Relaxed structures: Fm-3m MgO(100) on I4/mmm Sr2TiO4(001)

9 cells of MgO(100) on 5 of Sr2TiO4(001), with [01-1] along [2-10]; the film is strained by −2.2% and −2.2% in the plane and +1.5% along its normal. The learned potential PET-MAD placed the film on the substrate, for up to three pairs of terminations. DFT then relaxed up to 6 Å on each side of the interface, with the rest of the substrate held and the rest of the film rigid, and the same atoms of each slab alone.

The interface (81 Mg, 141 O, 30 Sr and 15 Ti atoms), relaxed in r2SCAN+rVV10:
267
Lattice="3.8813 7.7626 0 -7.7626 3.8813 0 0 0 50.4" pbc="T T F"
O -3.888 3.88 7.159
O -0.007 3.88 7.159
O -3.888 7.762 7.159
O -0.007 7.762 7.159
O 3.874 7.762 7.159
Sr -1.936 1.946 7.325
Sr -5.817 5.828 7.325
Sr -1.936 5.828 7.325
Sr 1.946 5.828 7.325
Sr -1.936 9.709 7.325
Ti 0.002 0.004 9.099
O -3.884 1.941 9.111
O -0.003 1.942 9.111
O -5.825 3.882 9.113
Ti -3.879 3.885 9.099
O -1.944 3.882 9.113
Ti 0.002 3.885 9.099
O 1.937 3.883 9.113
O -3.884 5.823 9.111
O -0.003 5.823 9.111
Ti -3.879 7.767 9.099
O -1.944 7.764 9.113
Ti 0.002 7.767 9.099
O 1.937 7.764 9.113
O -3.884 9.704 9.111
Sr -1.939 1.944 10.958
Sr -5.82 5.825 10.958
Sr -1.939 5.825 10.958
Sr 1.942 5.825 10.958
Sr -1.939 9.706 10.958
O -3.886 3.882 11.112
O -0.005 3.882 11.112
O -3.886 7.764 11.112
O -0.005 7.763 11.112
O 3.876 7.763 11.112
O -1.941 1.941 13.425
O -5.822 5.822 13.425
O -1.941 5.822 13.425
O 1.941 5.822 13.425
O -1.941 9.703 13.425
Sr 0 0 13.584
Sr -3.881 3.881 13.584
Sr 0 3.881 13.584
Sr -3.881 7.763 13.584
Sr 0 7.763 13.584
O -3.881 1.941 15.415
Ti -1.941 1.941 15.415
O 0 1.941 15.415
O -5.822 3.881 15.415
O -1.941 3.881 15.415
O 1.941 3.881 15.415
Ti -5.822 5.822 15.415
O -3.881 5.822 15.415
Ti -1.941 5.822 15.415
O 0 5.822 15.415
Ti 1.941 5.822 15.415
O -1.941 7.763 15.415
O 1.941 7.763 15.415
O -3.881 9.703 15.415
Ti -1.941 9.703 15.415
Sr 0 0 17.246
Sr -3.881 3.881 17.246
Sr 0 3.881 17.246
Sr -3.881 7.763 17.246
Sr 0 7.763 17.246
O -1.941 1.941 17.404
O -5.822 5.822 17.404
O -1.941 5.822 17.404
O 1.941 5.822 17.404
O -1.941 9.703 17.404
O -3.879 3.879 19.698
O 0.045 3.892 19.715
O 0.014 7.714 19.714
O -3.891 7.803 19.714
O 3.84 7.751 19.712
Sr -1.944 1.929 19.864
Sr -5.819 5.83 19.864
Sr -1.93 5.817 19.863
Sr 1.941 5.824 19.858
Sr -1.951 9.709 19.864
O 0.002 1.939 21.62
O -1.939 7.76 21.618
O -5.84 3.874 21.704
Ti -3.882 3.881 21.705
O -1.917 3.885 21.704
Ti 0.021 3.875 21.708
O -3.885 5.841 21.706
O 0.013 5.79 21.73
Ti -0.005 7.74 21.709
O 1.912 7.749 21.728
O -5.79 7.771 21.727
Ti -3.876 7.784 21.707
Ti 3.859 7.767 21.712
O -3.89 9.732 21.725
O 0.008 9.679 21.702
Sr -1.883 2.031 23.477
Sr -5.88 5.73 23.476
Sr 1.942 5.817 23.495
Sr -2.034 5.881 23.477
Sr -1.847 9.644 23.475
O -3.876 3.875 23.582
O -0.13 0.171 23.686
O 0.138 3.706 23.692
O -0.174 7.629 23.69
O -3.707 7.897 23.689
Mg 0.564 3.333 25.947
Mg -0.573 0.564 25.972
Mg -0.558 7.202 25.953
Mg -3.329 8.336 25.956
O -1.347 2.573 26.089
O -6.423 5.203 26.087
O -2.57 6.426 26.088
O -1.319 9.112 26.085
O -0.01 5.248 26.234
O -5.246 7.764 26.235
O 1.356 7.776 26.237
O -3.88 10.29 26.237
Mg -3.258 1.961 26.373
Mg -5.814 3.26 26.373
O -3.886 3.889 26.426
Mg -1.957 4.516 26.375
Mg -4.513 5.817 26.375
Mg 1.937 5.829 26.485
O -0.633 0.647 28.38
O -3.239 1.938 28.406
Mg -1.267 2.567 28.379
O -5.836 3.242 28.405
O 0.627 3.248 28.386
O -1.934 4.534 28.406
Mg -6.502 5.211 28.379
Mg -0.015 5.194 28.388
O -4.531 5.839 28.406
O 1.937 5.829 28.447
Mg -2.563 6.506 28.379
O -0.644 7.139 28.385
Mg -5.192 7.758 28.388
Mg 1.301 7.78 28.388
O -3.245 8.399 28.384
Mg -1.326 9.033 28.378
Mg -3.874 10.343 28.389
Mg -3.885 3.888 28.454
Mg -0.647 0.65 30.522
Mg -3.237 1.94 30.532
O -1.3 2.592 30.523
Mg -5.832 3.24 30.531
Mg 0.64 3.244 30.522
O -3.885 3.888 30.529
Mg -1.937 4.536 30.532
O -6.47 5.184 30.523
O -0.005 5.185 30.529
Mg -4.532 5.836 30.532
Mg 1.937 5.829 30.538
O -2.589 6.473 30.523
Mg -0.647 7.126 30.522
O -5.182 7.768 30.529
O 1.294 7.771 30.529
Mg -3.241 8.412 30.523
O -1.3 9.065 30.523
O -3.884 10.354 30.529
O -0.65 0.653 32.656
O -3.238 1.947 32.656
Mg -1.297 2.594 32.656
O -5.825 3.241 32.656
O 0.643 3.241 32.656
Mg -3.885 3.888 32.656
O -1.944 4.535 32.656
Mg -6.472 5.182 32.656
Mg -0.004 5.182 32.656
O -4.532 5.829 32.656
O 1.937 5.829 32.656
Mg -2.591 6.475 32.656
O -0.65 7.122 32.656
Mg -5.179 7.769 32.656
Mg 1.29 7.769 32.656
O -3.238 8.416 32.656
Mg -1.297 9.063 32.656
Mg -3.885 10.357 32.656
Mg -0.65 0.653 34.78
Mg -3.238 1.947 34.78
O -1.297 2.594 34.78
Mg -5.825 3.241 34.78
Mg 0.643 3.241 34.78
O -3.885 3.888 34.78
Mg -1.944 4.535 34.78
O -6.472 5.182 34.78
O -0.004 5.182 34.78
Mg -4.532 5.829 34.78
Mg 1.937 5.829 34.78
O -2.591 6.475 34.78
Mg -0.65 7.122 34.78
O -5.179 7.769 34.78
O 1.29 7.769 34.78
Mg -3.238 8.416 34.78
O -1.297 9.063 34.78
O -3.885 10.357 34.78
O -0.65 0.653 36.904
O -3.238 1.947 36.904
Mg -1.297 2.594 36.904
O -5.825 3.241 36.904
O 0.643 3.241 36.904
Mg -3.885 3.888 36.904
O -1.944 4.535 36.904
Mg -6.472 5.182 36.904
Mg -0.004 5.182 36.904
O -4.532 5.829 36.904
O 1.937 5.829 36.904
Mg -2.591 6.475 36.904
O -0.65 7.122 36.904
Mg -5.179 7.769 36.904
Mg 1.29 7.769 36.904
O -3.238 8.416 36.904
Mg -1.297 9.063 36.904
Mg -3.885 10.357 36.904
Mg -0.651 0.653 39.031
Mg -3.239 1.947 39.031
O -1.298 2.594 39.011
Mg -5.826 3.241 39.031
Mg 0.643 3.241 39.031
O -3.886 3.888 39.011
Mg -1.945 4.535 39.031
O -6.473 5.182 39.011
O -0.005 5.182 39.011
Mg -4.532 5.829 39.031
Mg 1.937 5.829 39.031
O -2.592 6.476 39.011
Mg -0.651 7.122 39.031
O -5.18 7.769 39.011
O 1.289 7.769 39.011
Mg -3.239 8.416 39.031
O -1.298 9.063 39.011
O -3.886 10.357 39.011
O -0.652 0.654 41.131
O -3.24 1.948 41.131
O -5.827 3.241 41.131
O 0.642 3.241 41.131
O -1.946 4.535 41.131
O -4.533 5.829 41.131
O 1.935 5.829 41.131
O -0.652 7.122 41.131
O -3.24 8.416 41.131
Mg -1.298 2.594 41.151
Mg -3.886 3.888 41.151
Mg -6.473 5.182 41.151
Mg -0.005 5.182 41.151
Mg -2.592 6.476 41.151
Mg -5.18 7.769 41.151
Mg 1.289 7.769 41.151
Mg -1.298 9.063 41.151
Mg -3.886 10.357 41.151
Mg -0.651 0.654 43.267
Mg -3.239 1.948 43.267
O -1.298 2.595 43.278
Mg -5.826 3.241 43.267
Mg 0.643 3.242 43.267
O -3.886 3.889 43.278
Mg -1.945 4.535 43.267
O -6.473 5.182 43.278
O -0.004 5.182 43.278
Mg -4.532 5.829 43.267
Mg 1.936 5.829 43.267
O -2.592 6.476 43.278
Mg -0.651 7.123 43.267
O -5.179 7.77 43.278
O 1.289 7.77 43.278
Mg -3.239 8.417 43.267
O -1.298 9.064 43.278
O -3.886 10.357 43.278

The strained slab of Fm-3m MgO(100) alone (81 Mg and 81 O atoms), relaxed in r2SCAN+rVV10:
162
Lattice="3.8813 7.7626 0 -7.7626 3.8813 0 0 0 30.24" pbc="T T F"
Mg -0.649 0.652 6.621
Mg -3.236 1.946 6.621
O -1.296 2.593 6.583
Mg -5.824 3.24 6.621
Mg 0.645 3.24 6.621
O -3.883 3.887 6.583
Mg -1.943 4.534 6.621
O -6.471 5.18 6.583
O -0.002 5.18 6.583
Mg -4.53 5.827 6.621
Mg 1.939 5.827 6.621
O -2.59 6.474 6.583
Mg -0.649 7.121 6.621
O -5.177 7.768 6.583
O 1.292 7.768 6.583
Mg -3.237 8.415 6.621
O -1.296 9.062 6.583
O -3.883 10.355 6.583
O -0.649 0.652 8.738
O -3.236 1.946 8.738
Mg -1.296 2.593 8.732
O -5.824 3.24 8.738
O 0.645 3.24 8.738
Mg -3.883 3.887 8.732
O -1.943 4.534 8.738
Mg -6.471 5.18 8.732
Mg -0.002 5.18 8.732
O -4.53 5.827 8.738
O 1.939 5.827 8.738
Mg -2.59 6.474 8.732
O -0.649 7.121 8.738
Mg -5.177 7.768 8.732
Mg 1.292 7.768 8.732
O -3.236 8.415 8.738
Mg -1.296 9.062 8.732
Mg -3.883 10.355 8.732
Mg -0.649 0.652 10.866
Mg -3.236 1.946 10.866
O -1.296 2.593 10.866
Mg -5.824 3.24 10.866
Mg 0.645 3.24 10.866
O -3.883 3.886 10.866
Mg -1.943 4.533 10.866
O -6.471 5.18 10.866
O -0.002 5.18 10.866
Mg -4.53 5.827 10.866
Mg 1.939 5.827 10.866
O -2.59 6.474 10.866
Mg -0.649 7.121 10.866
O -5.177 7.768 10.866
O 1.292 7.768 10.866
Mg -3.236 8.415 10.866
O -1.296 9.062 10.866
O -3.883 10.355 10.866
O -0.649 0.652 12.996
O -3.236 1.946 12.996
Mg -1.296 2.593 12.996
O -5.824 3.24 12.996
O 0.645 3.24 12.996
Mg -3.883 3.886 12.996
O -1.943 4.533 12.996
Mg -6.471 5.18 12.996
Mg -0.002 5.18 12.996
O -4.53 5.827 12.996
O 1.939 5.827 12.996
Mg -2.59 6.474 12.996
O -0.649 7.121 12.996
Mg -5.177 7.768 12.996
Mg 1.292 7.768 12.996
O -3.236 8.415 12.996
Mg -1.296 9.062 12.996
Mg -3.883 10.355 12.996
Mg -0.649 0.652 15.12
Mg -3.236 1.946 15.12
O -1.296 2.593 15.12
Mg -5.824 3.24 15.12
Mg 0.645 3.24 15.12
O -3.883 3.886 15.12
Mg -1.943 4.533 15.12
O -6.471 5.18 15.12
O -0.002 5.18 15.12
Mg -4.53 5.827 15.12
Mg 1.939 5.827 15.12
O -2.59 6.474 15.12
Mg -0.649 7.121 15.12
O -5.177 7.768 15.12
O 1.292 7.768 15.12
Mg -3.236 8.415 15.12
O -1.296 9.062 15.12
O -3.883 10.355 15.12
O -0.649 0.652 17.244
O -3.236 1.946 17.244
Mg -1.296 2.593 17.244
O -5.824 3.24 17.244
O 0.645 3.24 17.244
Mg -3.883 3.886 17.244
O -1.943 4.533 17.244
Mg -6.471 5.18 17.244
Mg -0.002 5.18 17.244
O -4.53 5.827 17.244
O 1.939 5.827 17.244
Mg -2.59 6.474 17.244
O -0.649 7.121 17.244
Mg -5.177 7.768 17.244
Mg 1.292 7.768 17.244
O -3.236 8.415 17.244
Mg -1.296 9.062 17.244
Mg -3.883 10.355 17.244
Mg -0.649 0.652 19.372
Mg -3.237 1.946 19.372
O -1.297 2.593 19.352
Mg -5.824 3.24 19.372
Mg 0.644 3.24 19.372
O -3.884 3.887 19.352
Mg -1.943 4.533 19.372
O -6.472 5.18 19.352
O -0.003 5.18 19.352
Mg -4.531 5.827 19.372
Mg 1.938 5.827 19.372
O -2.59 6.474 19.352
Mg -0.649 7.121 19.372
O -5.178 7.768 19.352
O 1.291 7.768 19.352
Mg -3.237 8.415 19.372
O -1.297 9.062 19.352
O -3.884 10.355 19.352
O -0.65 0.652 21.472
O -3.238 1.946 21.472
Mg -1.297 2.593 21.491
O -5.825 3.24 21.472
O 0.643 3.24 21.472
Mg -3.884 3.887 21.491
O -1.944 4.534 21.472
Mg -6.472 5.181 21.491
Mg -0.003 5.181 21.491
O -4.532 5.827 21.472
O 1.937 5.827 21.472
Mg -2.591 6.474 21.491
O -0.65 7.121 21.472
Mg -5.178 7.768 21.491
Mg 1.291 7.768 21.491
O -3.238 8.415 21.472
Mg -1.297 9.062 21.491
Mg -3.884 10.356 21.491
Mg -0.649 0.652 23.608
Mg -3.237 1.946 23.608
O -1.296 2.593 23.619
Mg -5.825 3.24 23.608
Mg 0.644 3.24 23.608
O -3.884 3.887 23.619
Mg -1.943 4.534 23.608
O -6.471 5.181 23.619
O -0.003 5.181 23.619
Mg -4.531 5.828 23.608
Mg 1.938 5.828 23.608
O -2.59 6.475 23.619
Mg -0.649 7.121 23.608
O -5.178 7.769 23.619
O 1.291 7.769 23.619
Mg -3.237 8.415 23.608
O -1.296 9.062 23.619
O -3.884 10.356 23.619
